Relaxed structures from a DFT study of these cases:
- bis(ethylcyclopentadienyl)ruthenium adsorbed on a full inhibitor layer of bis(dimethylamino)dimethylsilane (bound by SiMe2(NMe2)2 → SiC6H17N2* + ½ H2; 1.9 per nm²) on bare Ru(0001)
- the reaction Ru(EtCp)2 → C14H17Ru* + H* (by C-H scission; Ru(EtCp)2 = bis(ethylcyclopentadienyl)ruthenium) at a full inhibitor layer of bis(dimethylamino)dimethylsilane (bound by SiMe2(NMe2)2 → SiC6H17N2* + ½ H2; 1.9 per nm²) on bare Ru(0001)
- the reaction [C6H17N2Si]* + Ru(EtCp)2 → EtCp* + [C6H17N2Si]Ru(EtCp)* (Ru(EtCp)2 = bis(ethylcyclopentadienyl)ruthenium) at a full inhibitor layer of bis(dimethylamino)dimethylsilane (bound by SiMe2(NMe2)2 → SiC6H17N2* + ½ H2; 1.9 per nm²) on bare Ru(0001)
- bis(ethylcyclopentadienyl)ruthenium adsorbed on a full inhibitor layer of bis(dimethylamino)dimethylsilane (bound by SiMe2(NMe2)2 → SiC6H17N2* + ½ H2; 1.9 per nm²), less one molecule per cell, on bare Ru(0001)
- the reaction Ru(EtCp)2 → C14H17Ru* + H* (by C-H scission; Ru(EtCp)2 = bis(ethylcyclopentadienyl)ruthenium) at a full inhibitor layer of bis(dimethylamino)dimethylsilane (bound by SiMe2(NMe2)2 → SiC6H17N2* + ½ H2; 1.9 per nm²), less one molecule per cell, on bare Ru(0001)

They can include metastable forms and reference structures, such as a clean host or a free molecule. Learned potentials proposed many of the starting structures, and made any amorphous part.

A slab (C26H52N4Ru101Si2), relaxed in r2SCAN+rVV10 with the first 50 atoms held:
185
Lattice="13.485 0 0 -6.7425 11.6784 0 0 0 27.5" pbc="T T F"
Ru 0 1.557 6
Ru 2.697 1.557 6
Ru 5.394 1.557 6
Ru 8.091 1.557 6
Ru 10.788 1.557 6
Ru -1.349 3.893 6
Ru 1.348 3.893 6
Ru 4.045 3.893 6
Ru 6.742 3.893 6
Ru 9.439 3.893 6
Ru -2.697 6.229 6
Ru 0 6.229 6
Ru 2.697 6.229 6
Ru 5.394 6.229 6
Ru 8.091 6.229 6
Ru -4.046 8.564 6
Ru -1.349 8.564 6
Ru 1.348 8.564 6
Ru 4.045 8.564 6
Ru 6.742 8.564 6
Ru -5.394 10.9 6
Ru -2.697 10.9 6
Ru 0 10.9 6
Ru 2.697 10.9 6
Ru 5.394 10.9 6
Ru 1.348 0.779 8.126
Ru 4.045 0.779 8.126
Ru 6.742 0.779 8.126
Ru 9.439 0.779 8.126
Ru 12.136 0.779 8.126
Ru 0 3.114 8.126
Ru 2.697 3.114 8.126
Ru 5.394 3.114 8.126
Ru 8.091 3.114 8.126
Ru 10.788 3.114 8.126
Ru -1.349 5.45 8.126
Ru 1.348 5.45 8.126
Ru 4.045 5.45 8.126
Ru 6.742 5.45 8.126
Ru 9.439 5.45 8.126
Ru -2.697 7.786 8.126
Ru 0 7.786 8.126
Ru 2.697 7.786 8.126
Ru 5.394 7.786 8.126
Ru 8.091 7.786 8.126
Ru -4.046 10.121 8.126
Ru -1.349 10.121 8.126
Ru 1.348 10.121 8.126
Ru 4.045 10.121 8.126
Ru 6.742 10.121 8.126
Ru 2.695 1.558 10.238
Ru 5.395 1.559 10.243
Ru 8.092 1.561 10.235
Ru 1.342 3.885 10.245
Ru -0.012 6.216 10.243
Ru 2.704 6.218 10.244
Ru 5.399 6.22 10.244
Ru 1.346 8.56 10.243
Ru 4.049 8.565 10.243
Ru 6.743 8.571 10.235
Ru -2.698 10.894 10.245
Ru 2.701 10.899 10.241
Ru 5.392 10.902 10.242
Ru -0.012 1.56 10.267
Ru 10.803 1.56 10.25
Ru -1.35 3.878 10.271
Ru 4.059 3.89 10.265
Ru 6.732 3.9 10.269
Ru 9.447 3.889 10.253
Ru 8.093 6.228 10.259
Ru -2.699 6.252 10.266
Ru -4.026 8.559 10.262
Ru -1.351 8.569 10.252
Ru -5.4 10.905 10.251
Ru -0.007 10.894 10.254
Ru 1.38 0.747 12.275
Ru 4.047 0.756 12.285
Ru 6.75 0.758 12.276
Ru 9.398 0.771 12.261
Ru 2.709 3.092 12.266
Ru 8.106 3.129 12.269
Ru 4.009 5.443 12.336
Ru 9.432 5.444 12.297
Ru -1.338 5.459 12.291
Ru 1.333 5.475 12.272
Ru 0.118 7.714 12.324
Ru 2.693 7.79 12.279
Ru 5.398 7.815 12.276
Ru 8.095 7.822 12.283
Ru -4.063 10.148 12.304
Ru 1.346 10.123 12.295
Ru 4.032 10.07 12.265
Ru 6.754 10.106 12.279
Ru 12.112 0.716 12.377
Ru 0.013 3.121 12.382
Ru 5.403 3.078 12.383
Ru 10.764 3.121 12.362
Ru 6.747 5.488 12.385
Ru -1.332 10.26 12.386
Ru -2.657 7.835 12.593
H 9.38 7.021 13.317
Ru -0.637 8.871 14.346
H 9.727 0.735 14.51
H 1.245 1.124 14.478
H 7.737 3.008 14.467
C 10.647 3.197 14.525
C 3.716 5.296 14.471
H 5.273 7.446 14.478
H 2.149 2.624 14.587
H 3.585 10.74 14.629
N 11.851 0.521 14.654
N 0.099 2.91 14.688
N 5.628 3.018 14.676
H 2.923 4.591 14.737
N 6.613 5.782 14.668
C -2.447 7.908 14.689
H 7.008 7.856 14.686
H 2.371 8.678 14.685
H -4.688 9.91 14.723
H 6.996 1.432 14.789
H 0.879 4.88 14.81
H -1.522 5.9 14.755
H 4.664 1.149 14.877
H 9.704 2.79 14.903
H 10.686 4.233 14.865
H 3.418 6.258 14.907
H 5.718 10.208 14.898
C 10.479 0.088 14.987
C 1.276 2.1 14.981
C 6.952 2.5 15.037
C 6.211 7.17 14.992
H 8.352 4.631 15.12
H 8.575 6.367 15.091
H 1.245 11.083 15.14
H -6.459 11.366 15.067
Si 12.017 2.221 15.204
Si 5.284 4.708 15.181
H -3.166 10.602 15.185
H 3.671 2.553 15.315
C -2.185 6.589 15.255
C 1.469 8.855 15.258
C 5.981 11.195 15.297
C 4.665 2.132 15.364
C 0.286 4.189 15.417
C 7.891 5.576 15.38
C -3.938 9.909 15.543
C 0.882 10.137 15.51
H -0.668 4.66 15.626
C -3.356 8.546 15.665
H 0.887 6.82 15.962
C 0.711 7.884 15.959
H 10.304 0.099 16.074
H 1.412 1.938 16.063
H 7.164 2.628 16.111
H 6.045 7.3 16.073
H 4.938 2.012 16.419
H 0.791 4.015 16.375
C -0.213 9.965 16.401
H 5.838 11.188 16.385
H 7.75 5.635 16.467
C -2.825 6.448 16.454
C -0.333 8.567 16.631
C -3.542 7.674 16.71
H -1.97 11.166 16.685
H -4.901 11.463 16.721
C -4.585 10.423 16.822
H 6.294 0.314 16.917
C 12.094 2.158 17.088
C 5.277 4.685 17.068
H -2.811 5.581 17.105
H -5.466 9.832 17.087
C -0.967 11.049 17.1
H -1.104 8.097 17.221
H 4.354 4.219 17.423
H 11.237 1.618 17.498
H -0.488 1.679 17.479
H -1.431 3.17 17.499
H 6.115 4.149 17.521
H 5.286 5.702 17.466
H -4.137 7.863 17.596
H -3.889 10.364 17.662
C -1.079 10.805 18.605
H -1.636 9.89 18.809
H -0.092 10.704 19.061
H -1.6 11.631 19.094

A slab (C26H52N4Ru101Si2), relaxed in r2SCAN+rVV10 with the first 50 atoms held:
185
Lattice="13.485 0 0 -6.7425 11.6784 0 0 0 27.5" pbc="T T F"
Ru 0 1.557 6
Ru 2.697 1.557 6
Ru 5.394 1.557 6
Ru 8.091 1.557 6
Ru 10.788 1.557 6
Ru -1.349 3.893 6
Ru 1.348 3.893 6
Ru 4.045 3.893 6
Ru 6.742 3.893 6
Ru 9.439 3.893 6
Ru -2.697 6.229 6
Ru 0 6.229 6
Ru 2.697 6.229 6
Ru 5.394 6.229 6
Ru 8.091 6.229 6
Ru -4.046 8.564 6
Ru -1.349 8.564 6
Ru 1.348 8.564 6
Ru 4.045 8.564 6
Ru 6.742 8.564 6
Ru -5.394 10.9 6
Ru -2.697 10.9 6
Ru 0 10.9 6
Ru 2.697 10.9 6
Ru 5.394 10.9 6
Ru 1.348 0.779 8.126
Ru 4.045 0.779 8.126
Ru 6.742 0.779 8.126
Ru 9.439 0.779 8.126
Ru 12.136 0.779 8.126
Ru 0 3.114 8.126
Ru 2.697 3.114 8.126
Ru 5.394 3.114 8.126
Ru 8.091 3.114 8.126
Ru 10.788 3.114 8.126
Ru -1.349 5.45 8.126
Ru 1.348 5.45 8.126
Ru 4.045 5.45 8.126
Ru 6.742 5.45 8.126
Ru 9.439 5.45 8.126
Ru -2.697 7.786 8.126
Ru 0 7.786 8.126
Ru 2.697 7.786 8.126
Ru 5.394 7.786 8.126
Ru 8.091 7.786 8.126
Ru -4.046 10.121 8.126
Ru -1.349 10.121 8.126
Ru 1.348 10.121 8.126
Ru 4.045 10.121 8.126
Ru 6.742 10.121 8.126
Ru 2.691 1.557 10.239
Ru 5.399 1.561 10.243
Ru 8.088 1.56 10.237
Ru 10.8 1.557 10.246
Ru 1.346 3.886 10.246
Ru -0.016 6.223 10.229
Ru 2.705 6.225 10.242
Ru 5.4 6.223 10.242
Ru -1.359 8.563 10.244
Ru 1.346 8.564 10.242
Ru 6.746 8.572 10.244
Ru -5.396 10.902 10.247
Ru 2.699 10.902 10.246
Ru 5.391 10.902 10.244
Ru -0.004 1.558 10.272
Ru -1.345 3.877 10.257
Ru 4.058 3.891 10.255
Ru 6.735 3.904 10.268
Ru 9.448 3.891 10.251
Ru 8.095 6.235 10.263
Ru -2.695 6.257 10.253
Ru -4.021 8.548 10.256
Ru 4.046 8.568 10.251
Ru -2.692 10.886 10.255
Ru -0.01 10.899 10.263
Ru 1.391 0.749 12.28
Ru 6.748 0.748 12.284
Ru 4.042 0.758 12.277
Ru 9.394 0.772 12.263
Ru 2.693 3.086 12.264
Ru 8.11 3.143 12.27
Ru 10.753 3.126 12.334
Ru -1.352 5.485 12.284
Ru 1.338 5.485 12.256
Ru 4.001 5.453 12.321
Ru 9.437 5.457 12.299
Ru 0.048 7.748 12.299
Ru 2.674 7.799 12.28
Ru 5.406 7.82 12.281
Ru 8.105 7.822 12.297
Ru -4.046 10.128 12.316
Ru 1.34 10.126 12.306
Ru 4.034 10.081 12.275
Ru 6.756 10.115 12.281
Ru 12.116 0.732 12.374
Ru 0.02 3.113 12.377
Ru 5.405 3.09 12.36
Ru 6.745 5.495 12.388
Ru -1.334 10.192 12.362
Ru -2.59 7.869 12.899
H 9.386 7.005 13.365
C 3.658 5.36 14.445
H 5.212 7.469 14.429
C 10.48 3.18 14.463
H -0.922 5.023 14.547
Ru -0.71 8.661 14.509
H 9.782 0.549 14.639
N 11.916 0.589 14.64
N 5.522 3.043 14.616
H 7.628 3.037 14.602
H 4.597 1.16 14.737
N -0.049 3.109 14.678
H 2.839 4.68 14.693
N 6.551 5.804 14.673
H 6.945 7.878 14.694
H 2.283 8.193 14.705
H -4.439 10.387 14.673
H 3.829 10.638 14.676
H 6.885 1.445 14.761
H 1.498 1.67 14.8
H 3.498 2.525 14.821
H 9.57 2.671 14.797
H 10.422 4.203 14.844
H 0.811 5.025 14.802
H 0.461 0.049 14.94
H 3.394 6.326 14.888
H 6.073 10.384 14.859
H 1.45 10.738 14.886
C 6.136 7.195 14.971
C -2.629 7.977 14.988
C 6.806 2.495 15.073
C -0.117 4.52 15.084
H 8.503 6.406 15.138
C 3.888 11.669 15.055
C 4.465 2.167 15.152
Si 11.906 2.307 15.16
Si 5.207 4.73 15.155
H 8.277 4.669 15.209
H -2.825 10.812 15.156
C 6.211 11.406 15.236
C 1.434 8.535 15.284
C 1.116 2.523 15.363
H 1.901 3.274 15.413
C 7.81 5.622 15.427
C 1.003 9.889 15.385
H -2.123 5.836 15.454
C -3.731 10.325 15.53
C -2.6 6.738 15.775
C -3.428 8.902 15.83
H 5.93 7.333 16.044
H 5.776 0.185 16.11
C 0.593 7.739 16.107
H 4.498 2.111 16.25
H 6.912 2.552 16.166
H -0.273 4.637 16.166
H 3.798 11.637 16.151
H 0.67 6.676 16.256
C -0.087 9.945 16.308
H 6.129 11.392 16.331
H 0.883 2.226 16.392
H 2.303 0.468 16.471
H 7.636 5.711 16.507
C -0.342 8.612 16.728
C -4.307 11.092 16.711
C -0.685 11.171 16.9
C 11.849 2.289 17.048
C 5.182 4.676 17.04
C -3.254 6.91 16.958
C -3.773 8.251 16.989
H -5.275 10.689 17.017
H 7.942 0.483 17.344
H 10.852 1.966 17.361
H -1.509 3.302 17.441
H 4.264 4.191 17.382
H 5.167 5.691 17.446
H -1.139 8.314 17.394
H -1.601 10.897 17.426
H 6.026 4.155 17.499
H -0.912 1.645 17.551
H -3.647 11.029 17.578
H -3.371 6.17 17.741
H -4.317 8.683 17.819
C 7.028 0.181 17.863
H 6.577 1.074 18.303
H 0.572 11.188 18.675

A slab (C12H34N4Ru100Si2), relaxed in r2SCAN+rVV10 with the first 50 atoms held:
152
Lattice="13.485 0 0 -6.7425 11.6784 0 0 0 25" pbc="T T F"
Ru 0 1.557 6
Ru 2.697 1.557 6
Ru 5.394 1.557 6
Ru 8.091 1.557 6
Ru 10.788 1.557 6
Ru -1.349 3.893 6
Ru 1.348 3.893 6
Ru 4.045 3.893 6
Ru 6.742 3.893 6
Ru 9.439 3.893 6
Ru -2.697 6.229 6
Ru 0 6.229 6
Ru 2.697 6.229 6
Ru 5.394 6.229 6
Ru 8.091 6.229 6
Ru -4.046 8.564 6
Ru -1.349 8.564 6
Ru 1.348 8.564 6
Ru 4.045 8.564 6
Ru 6.742 8.564 6
Ru -5.394 10.9 6
Ru -2.697 10.9 6
Ru 0 10.9 6
Ru 2.697 10.9 6
Ru 5.394 10.9 6
Ru 1.348 0.779 8.126
Ru 4.045 0.779 8.126
Ru 6.742 0.779 8.126
Ru 9.439 0.779 8.126
Ru 12.136 0.779 8.126
Ru 0 3.114 8.126
Ru 2.697 3.114 8.126
Ru 5.394 3.114 8.126
Ru 8.091 3.114 8.126
Ru 10.788 3.114 8.126
Ru -1.349 5.45 8.126
Ru 1.348 5.45 8.126
Ru 4.045 5.45 8.126
Ru 6.742 5.45 8.126
Ru 9.439 5.45 8.126
Ru -2.697 7.786 8.126
Ru 0 7.786 8.126
Ru 2.697 7.786 8.126
Ru 5.394 7.786 8.126
Ru 8.091 7.786 8.126
Ru -4.046 10.121 8.126
Ru -1.349 10.121 8.126
Ru 1.348 10.121 8.126
Ru 4.045 10.121 8.126
Ru 6.742 10.121 8.126
Ru 2.691 1.556 10.249
Ru 8.087 1.556 10.238
Ru -4.043 8.566 10.25
Ru -1.348 8.569 10.241
Ru 1.347 8.564 10.249
Ru 6.746 8.568 10.247
Ru -5.395 10.904 10.241
Ru 2.695 10.899 10.244
Ru 5.394 10.905 10.247
Ru -0.01 1.561 10.273
Ru 5.394 1.56 10.251
Ru 10.801 1.56 10.252
Ru -1.342 3.884 10.254
Ru 1.343 3.887 10.256
Ru 4.056 3.89 10.26
Ru 6.73 3.901 10.275
Ru 9.445 3.892 10.251
Ru -2.697 6.229 10.256
Ru -0.003 6.231 10.254
Ru 2.702 6.224 10.255
Ru 5.399 6.221 10.251
Ru 8.088 6.228 10.258
Ru 4.042 8.567 10.255
Ru -2.694 10.902 10.252
Ru -0.004 10.897 10.251
Ru 6.756 0.735 12.286
Ru 1.388 0.764 12.288
Ru 4.032 0.751 12.294
Ru 9.4 0.757 12.266
Ru 2.685 3.089 12.275
Ru 8.102 3.114 12.269
Ru 10.743 3.118 12.344
Ru -1.361 5.487 12.291
Ru 1.341 5.483 12.277
Ru 4.014 5.458 12.34
Ru 9.449 5.478 12.288
Ru -2.691 7.792 12.304
Ru -0.001 7.792 12.299
Ru 2.663 7.804 12.296
Ru 5.384 7.822 12.277
Ru 8.136 7.823 12.283
Ru -4.048 10.128 12.303
Ru -1.35 10.117 12.304
Ru 1.344 10.119 12.305
Ru 4.026 10.088 12.285
Ru 6.76 10.102 12.283
Ru 12.127 0.732 12.379
Ru 0.015 3.127 12.405
Ru 5.398 3.082 12.38
Ru 6.768 5.49 12.385
C 10.44 3.065 14.475
C 3.802 5.481 14.483
H 5.488 7.517 14.496
N 12.049 0.573 14.644
H 7.624 2.816 14.601
N 5.521 3.024 14.648
H -1.275 5.07 14.625
N -0.136 3.26 14.714
N 6.711 5.759 14.666
H 7.239 7.805 14.698
H 4.086 10.521 14.694
H 0.651 0.173 14.821
H 9.92 0.359 14.754
H 4.489 1.194 14.825
H 6.732 1.312 14.828
H 9.555 2.501 14.783
H 2.915 4.928 14.8
H 0.474 5.283 14.813
H 6.351 10.438 14.821
H 3.466 2.627 14.893
H 10.334 4.077 14.875
H 8.768 6.116 14.914
H 3.66 6.501 14.858
H 1.445 1.889 15.036
C 6.401 7.167 15.003
C 6.76 2.374 15.101
C -0.379 4.667 15.115
C 4.087 11.542 15.104
C 4.417 2.218 15.212
Si 11.917 2.285 15.179
H 1.854 3.589 15.229
H 8.29 4.444 15.209
Si 5.315 4.742 15.17
C 6.44 11.472 15.183
C 7.991 5.474 15.347
C 1.087 2.842 15.418
H 6.248 7.294 16.086
H 6.89 2.454 16.191
H -0.506 4.76 16.203
H 4.067 11.468 16.201
H 4.468 2.183 16.31
H 6.428 11.457 16.282
H 7.915 5.689 16.422
H 0.932 2.784 16.504
C 11.879 2.229 17.066
C 5.345 4.709 17.056
H 10.913 1.836 17.391
H 4.433 4.24 17.434
H 5.353 5.728 17.448
H -0.829 1.619 17.531
H -1.525 3.236 17.483
H 6.196 4.183 17.494

A slab (C26H52N4Ru101Si2), relaxed in r2SCAN+rVV10 with the first 50 atoms held:
185
Lattice="13.485 0 0 -6.7425 11.6784 0 0 0 27.5" pbc="T T F"
Ru 0 1.557 6
Ru 2.697 1.557 6
Ru 5.394 1.557 6
Ru 8.091 1.557 6
Ru 10.788 1.557 6
Ru -1.349 3.893 6
Ru 1.348 3.893 6
Ru 4.045 3.893 6
Ru 6.742 3.893 6
Ru 9.439 3.893 6
Ru -2.697 6.229 6
Ru 0 6.229 6
Ru 2.697 6.229 6
Ru 5.394 6.229 6
Ru 8.091 6.229 6
Ru -4.046 8.564 6
Ru -1.349 8.564 6
Ru 1.348 8.564 6
Ru 4.045 8.564 6
Ru 6.742 8.564 6
Ru -5.394 10.9 6
Ru -2.697 10.9 6
Ru 0 10.9 6
Ru 2.697 10.9 6
Ru 5.394 10.9 6
Ru 1.348 0.779 8.126
Ru 4.045 0.779 8.126
Ru 6.742 0.779 8.126
Ru 9.439 0.779 8.126
Ru 12.136 0.779 8.126
Ru 0 3.114 8.126
Ru 2.697 3.114 8.126
Ru 5.394 3.114 8.126
Ru 8.091 3.114 8.126
Ru 10.788 3.114 8.126
Ru -1.349 5.45 8.126
Ru 1.348 5.45 8.126
Ru 4.045 5.45 8.126
Ru 6.742 5.45 8.126
Ru 9.439 5.45 8.126
Ru -2.697 7.786 8.126
Ru 0 7.786 8.126
Ru 2.697 7.786 8.126
Ru 5.394 7.786 8.126
Ru 8.091 7.786 8.126
Ru -4.046 10.121 8.126
Ru -1.349 10.121 8.126
Ru 1.348 10.121 8.126
Ru 4.045 10.121 8.126
Ru 6.742 10.121 8.126
Ru 8.087 1.556 10.237
Ru 5.4 6.221 10.249
Ru -4.042 8.566 10.249
Ru -1.348 8.568 10.239
Ru 1.346 8.564 10.248
Ru 6.748 8.568 10.246
Ru -5.393 10.903 10.24
Ru 2.694 10.899 10.246
Ru 5.394 10.903 10.245
Ru -0.009 1.56 10.271
Ru 2.692 1.557 10.25
Ru 5.394 1.561 10.251
Ru 10.802 1.56 10.253
Ru -1.343 3.884 10.255
Ru 1.342 3.887 10.256
Ru 4.054 3.891 10.258
Ru 6.729 3.903 10.276
Ru 9.446 3.893 10.254
Ru -2.697 6.228 10.259
Ru -0.004 6.23 10.255
Ru 2.701 6.225 10.253
Ru 8.089 6.227 10.259
Ru 4.041 8.568 10.254
Ru -2.693 10.903 10.252
Ru -0.004 10.898 10.254
Ru 6.755 0.734 12.287
Ru 1.392 0.765 12.287
Ru 4.035 0.753 12.298
Ru 9.404 0.752 12.267
Ru 2.686 3.086 12.277
Ru 8.099 3.119 12.271
Ru 10.742 3.11 12.345
Ru -1.363 5.484 12.296
Ru 1.341 5.484 12.278
Ru 4.01 5.46 12.331
Ru 9.449 5.478 12.291
Ru -2.691 7.791 12.304
Ru -0.003 7.793 12.299
Ru 2.662 7.802 12.293
Ru 5.387 7.822 12.278
Ru 8.139 7.822 12.283
Ru -4.046 10.128 12.302
Ru -1.349 10.118 12.305
Ru 1.34 10.121 12.308
Ru 4.025 10.092 12.284
Ru 6.764 10.099 12.28
Ru 12.134 0.724 12.377
Ru 0.014 3.119 12.403
Ru 5.387 3.091 12.375
Ru 6.766 5.498 12.388
H 7.639 3.034 14.508
C 10.414 2.97 14.472
C 3.768 5.481 14.462
H 5.394 7.526 14.452
N 12.106 0.535 14.639
N 5.535 3.07 14.633
H -1.348 5.014 14.565
H 6.873 1.453 14.74
H 9.554 2.349 14.747
N -0.159 3.24 14.705
N 6.672 5.809 14.679
H 7.136 7.871 14.691
H 4.237 10.431 14.688
H 0.724 0.205 14.765
H 9.994 0.216 14.758
H 4.597 1.192 14.833
H 2.894 4.908 14.777
H 0.397 5.272 14.805
H 6.473 10.438 14.808
H 10.244 3.962 14.902
H 3.6 6.489 14.852
C 6.831 2.509 15.028
H 3.516 2.577 15.005
H 8.71 6.246 14.966
C 6.31 7.213 14.983
H 2.749 8.803 15.034
H 1.438 1.905 15.108
C -0.451 4.641 15.084
C 4.184 11.448 15.107
C 4.505 2.203 15.249
Si 11.916 2.238 15.177
H 1.833 3.615 15.191
Si 5.284 4.773 15.171
C 6.534 11.479 15.157
H 8.29 4.565 15.297
C 1.072 2.876 15.429
C 7.947 5.587 15.397
H 0.505 7.437 15.429
H -2.57 9.804 15.359
H -0.455 10.928 15.398
H -1.736 8.341 15.852
C 2.425 8.412 15.992
H 6.999 2.578 16.113
H 6.116 7.353 16.058
H -0.616 4.74 16.165
C 1.224 7.672 16.203
H -3.464 8.538 16.184
C -2.503 9.057 16.156
H 4.167 11.362 16.203
H 8.477 0.494 16.348
H 4.636 2.147 16.338
H 6.553 11.475 16.256
C -0.164 10.988 16.44
H 0.919 2.884 16.517
H 7.834 5.823 16.464
C 1.01 11.635 16.94
C 11.878 2.183 17.064
C 5.279 4.734 17.053
C 3.089 8.536 17.252
H 10.929 1.747 17.386
H 4.348 4.282 17.406
H 5.292 5.754 17.448
H 4.027 9.04 17.432
Ru 1.133 9.507 17.357
H -0.805 1.607 17.531
H -1.572 3.193 17.481
H 6.109 4.188 17.509
C -2.176 9.688 17.503
C -0.859 10.399 17.546
C 1.129 7.333 17.592
H -0.872 6.649 17.651
H -2.964 10.408 17.763
H 0.314 5.45 18.134
C 0.05 6.513 18.226
C 2.291 7.874 18.236
H -2.192 8.929 18.293
C 1.052 11.451 18.355
C -0.097 10.688 18.725
H 8.553 0.148 19.025
H 2.526 7.796 19.287
C -0.204 6.833 19.694
H -0.361 10.388 19.728
H -0.44 7.89 19.818
H -1.035 6.242 20.083
H 0.673 6.613 20.306

A slab (C26H52N4Ru101Si2), relaxed in r2SCAN+rVV10 with the first 50 atoms held:
185
Lattice="13.485 0 0 -6.7425 11.6784 0 0 0 27.5" pbc="T T F"
Ru 0 1.557 6
Ru 2.697 1.557 6
Ru 5.394 1.557 6
Ru 8.091 1.557 6
Ru 10.788 1.557 6
Ru -1.349 3.893 6
Ru 1.348 3.893 6
Ru 4.045 3.893 6
Ru 6.742 3.893 6
Ru 9.439 3.893 6
Ru -2.697 6.229 6
Ru 0 6.229 6
Ru 2.697 6.229 6
Ru 5.394 6.229 6
Ru 8.091 6.229 6
Ru -4.046 8.564 6
Ru -1.349 8.564 6
Ru 1.348 8.564 6
Ru 4.045 8.564 6
Ru 6.742 8.564 6
Ru -5.394 10.9 6
Ru -2.697 10.9 6
Ru 0 10.9 6
Ru 2.697 10.9 6
Ru 5.394 10.9 6
Ru 1.348 0.779 8.126
Ru 4.045 0.779 8.126
Ru 6.742 0.779 8.126
Ru 9.439 0.779 8.126
Ru 12.136 0.779 8.126
Ru 0 3.114 8.126
Ru 2.697 3.114 8.126
Ru 5.394 3.114 8.126
Ru 8.091 3.114 8.126
Ru 10.788 3.114 8.126
Ru -1.349 5.45 8.126
Ru 1.348 5.45 8.126
Ru 4.045 5.45 8.126
Ru 6.742 5.45 8.126
Ru 9.439 5.45 8.126
Ru -2.697 7.786 8.126
Ru 0 7.786 8.126
Ru 2.697 7.786 8.126
Ru 5.394 7.786 8.126
Ru 8.091 7.786 8.126
Ru -4.046 10.121 8.126
Ru -1.349 10.121 8.126
Ru 1.348 10.121 8.126
Ru 4.045 10.121 8.126
Ru 6.742 10.121 8.126
Ru 2.691 1.556 10.249
Ru 8.087 1.557 10.239
Ru -4.043 8.566 10.25
Ru -1.348 8.569 10.239
Ru 1.345 8.564 10.249
Ru 6.745 8.569 10.248
Ru -5.394 10.904 10.241
Ru 2.694 10.898 10.245
Ru 5.393 10.904 10.247
Ru -0.009 1.559 10.272
Ru 5.395 1.559 10.252
Ru 10.802 1.56 10.252
Ru -1.342 3.884 10.255
Ru 1.345 3.887 10.256
Ru 4.057 3.891 10.26
Ru 6.733 3.901 10.273
Ru 9.446 3.892 10.253
Ru -2.696 6.228 10.257
Ru -0.004 6.231 10.255
Ru 2.701 6.224 10.257
Ru 5.398 6.221 10.25
Ru 8.089 6.228 10.258
Ru 4.042 8.568 10.256
Ru -2.693 10.902 10.253
Ru -0.004 10.898 10.252
Ru 6.756 0.735 12.289
Ru 1.388 0.762 12.287
Ru 4.034 0.752 12.294
Ru 9.4 0.758 12.268
Ru 2.688 3.089 12.275
Ru 8.103 3.114 12.271
Ru 10.746 3.12 12.347
Ru -1.361 5.484 12.292
Ru 1.339 5.483 12.279
Ru 4.012 5.457 12.341
Ru 9.448 5.479 12.291
Ru -2.694 7.793 12.305
Ru -0.001 7.792 12.3
Ru 2.663 7.805 12.297
Ru 5.382 7.822 12.278
Ru 8.137 7.823 12.282
Ru -4.048 10.128 12.303
Ru -1.348 10.117 12.307
Ru 1.343 10.121 12.307
Ru 4.025 10.089 12.287
Ru 6.76 10.1 12.284
Ru 12.127 0.732 12.378
Ru 0.021 3.12 12.403
Ru 5.406 3.084 12.378
Ru 6.765 5.49 12.381
C 10.458 3.075 14.478
C 3.789 5.467 14.482
H 5.421 7.5 14.495
N 12.048 0.573 14.647
H 7.634 2.842 14.637
H -1.227 5.043 14.631
H 7.17 7.824 14.631
N 5.53 3.037 14.651
N -0.108 3.225 14.714
N 6.689 5.774 14.665
H 4.082 10.528 14.674
H 0.65 0.152 14.803
H 9.919 0.368 14.766
H 4.526 1.2 14.827
H 6.748 1.33 14.837
H 9.57 2.518 14.789
H 3.474 2.612 14.823
H 2.906 4.908 14.796
H 0.525 5.243 14.806
H 6.333 10.429 14.826
H 10.359 4.089 14.877
H 8.734 6.189 14.908
H 3.639 6.483 14.86
H -1.46 7.505 14.938
H 1.47 1.841 15.036
C 6.357 7.18 14.983
H -2.976 10.818 15.044
C 6.765 2.392 15.12
C -0.331 4.633 15.116
C 4.087 11.543 15.103
C 4.419 2.228 15.191
Si 11.928 2.283 15.189
H 8.306 4.5 15.199
Si 5.307 4.748 15.179
C 6.438 11.466 15.179
H 1.878 3.539 15.257
C 7.978 5.523 15.343
H 1.58 7.551 15.322
C 1.108 2.79 15.424
H 0.234 9.635 15.394
H -5.012 9.18 15.501
H 2.604 8.93 15.685
C -1.457 7.514 16.023
C -3.376 10.589 16.025
H 6.237 7.333 16.066
C 1.79 8.315 16.076
H 6.877 2.464 16.212
H -0.451 4.735 16.203
H 4.072 11.45 16.199
H 4.422 2.214 16.289
C 0.536 9.153 16.332
C -4.463 9.7 16.271
H 6.448 11.457 16.278
H 7.902 5.738 16.418
H 0.943 2.715 16.506
H -3.08 6.066 16.558
C -0.586 8.305 16.837
C -2.32 6.763 16.877
H 2.129 7.815 16.988
C 11.877 2.238 17.073
C 5.337 4.728 17.063
H 0.749 9.949 17.052
Ru -2.657 8.899 17.201
C -2.906 11.061 17.286
H 4.662 0.062 17.447
H 10.906 1.848 17.391
H 4.434 4.248 17.448
H 5.328 5.753 17.443
H -1.534 3.251 17.479
H 6.199 4.223 17.506
H -0.836 1.632 17.551
C -4.666 9.628 17.684
C -1.987 7.081 18.23
C -0.918 8.028 18.204
H 8.063 9.04 18.184
C -3.698 10.47 18.325
H -2.454 6.669 19.112
H -0.433 8.462 19.067
C -3.577 10.767 19.786
H -2.561 11.124 19.982
H -4.244 11.603 20.034
H -3.221 8.753 20.48
H -4.916 9.236 20.552
C -3.892 9.587 20.695
H -3.782 9.863 21.746
